Relaxed crystal structures

HgBeF4 (I41/amd), relaxed in r2SCAN:
{"group": "I4_1/amd", "origin": 2, "cell": {"a": 7.031, "c": 6.101}, "sites": [["Hg", "4a", 0, 0.75, 0.125], ["Be", "4b", 0, 0.25, 0.375], ["F", "16h", 0, 0.0771, 0.2157]]}

HgBeF4 (Cmcm), relaxed in r2SCAN:
{"group": "Cmcm", "cell": {"a": 5.435, "b": 7.585, "c": 7.642}, "sites": [["Hg", "4a", 0, 0, 0], ["Be", "4c", 0, 0.3842, 0.25], ["F", "8f", 0, 0.2814, 0.0754], ["F", "8g", 0.238, 0.4989, 0.25]]}

HgBeF4 (Ama2), relaxed in r2SCAN:
{"group": "Ama2", "cell": {"a": 7.845, "b": 7.382, "c": 5.083}, "sites": [["Hg", "4a", 0, 0, 0], ["Be", "4b", 0.25, 0.1147, 0.4455], ["F", "4b", 0.25, 0.0605, 0.7381], ["F", "4b", 0.25, 0.4464, 0.7582], ["F", "8c", 0.084, 0.2159, 0.3688]]}

HgBeF4 (P21/c), relaxed in r2SCAN:
{"group": "P2_1/n", "cell": {"a": 6.542, "b": 6.836, "c": 6.441, "beta": 105.13}, "sites": [["Hg", "4e", 0.2755, 0.1563, 0.0944], ["Be", "4e", 0.307, 0.1591, 0.6147], ["F", "4e", 0.251, 0.0033, 0.4334], ["F", "4e", 0.3966, 0.3367, 0.515], ["F", "4e", 0.484, 0.0989, 0.8144], ["F", "4e", 0.1216, 0.2102, 0.7131]]}

Hg2BeF4 (P2/c), relaxed in r2SCAN:
{"group": "P2/c", "cell": {"a": 6.397, "b": 4.298, "c": 8.187, "beta": 90.51}, "sites": [["Hg", "4g", 0.1942, 0.0464, 0.9822], ["Be", "2f", 0.5, 0.5322, 0.25], ["F", "4g", 0.7022, 0.3463, 0.2515], ["F", "4g", 0.5006, 0.759, 0.0974]]}

HgBeF4 (Cmcm), relaxed in r2SCAN:
{"group": "Cmcm", "cell": {"a": 6.896, "b": 6.161, "c": 6.964}, "sites": [["Hg", "4c", 0, 0.639, 0.25], ["Be", "4c", 0, 0.1382, 0.25], ["F", "8g", 0.1788, -0.0116, 0.25], ["F", "8f", 0, 0.2931, 0.0733]]}

HgBeF4 (Pmn21), relaxed in r2SCAN:
{"group": "Pmn2_1", "cell": {"a": 6.74, "b": 4.687, "c": 4.679}, "sites": [["Hg", "2a", 0, 0.3516, 0.4375], ["Be", "2a", 0, 0.8434, -0.0618], ["F", "2a", 0, 0.8137, 0.266], ["F", "2a", 0, 0.1652, 0.8804], ["F", "4b", 0.1828, 0.6933, 0.8006]]}

HgBeF4 (I41/a), relaxed in r2SCAN:
{"group": "I4_1/a", "origin": 2, "cell": {"a": 4.862, "c": 11.351}, "sites": [["Be", "4a", 0, 0.25, 0.125], ["Hg", "4b", 0, 0.25, 0.625], ["F", "16f", 0.1268, 0.0096, 0.1985]]}
